Relaxed structures: HfTa2Te6

In HfTa2Te6, a fraction x of the Ta atoms was replaced by Nb. Every composition used one cell of 9 atoms with 2 of these sites, and the atoms and the lattice relaxed.

HfTaNbTe6 (Cm), relaxed in rev-vdW-DF2 (VASP):
{"group": "Cm", "cell": {"a": 14.859, "b": 3.732, "c": 9.439, "beta": 109.76}, "sites": [["Hf", "2a", 0.4923, 0.5, 0.9852], ["Nb", "2a", 0.3238, 0, 0.6496], ["Ta", "2a", 0.1834, 0.5, 0.3637], ["Te", "2a", 0.0319, 0, 0.3111], ["Te", "2a", 0.1458, 0.5, 0.0388], ["Te", "2a", 0.1827, 0.5, 0.6531], ["Te", "2a", 0.3196, 0, 0.3513], ["Te", "2a", 0.3464, 0, 0.9686], ["Te", "2a", 0.4741, 0.5, 0.6785]]}

HfNb2Te6 (C2/m), relaxed in rev-vdW-DF2 (VASP):
{"group": "C2/m", "cell": {"a": 14.84, "b": 3.733, "c": 9.422, "beta": 109.89}, "sites": [["Hf", "2a", 0, 0, 0], ["Nb", "4i", 0.179, 0.5, 0.356], ["Te", "4i", 0.0277, 0, 0.3166], ["Te", "4i", 0.1499, 0.5, 0.0336], ["Te", "4i", 0.1816, 0.5, 0.6505]]}
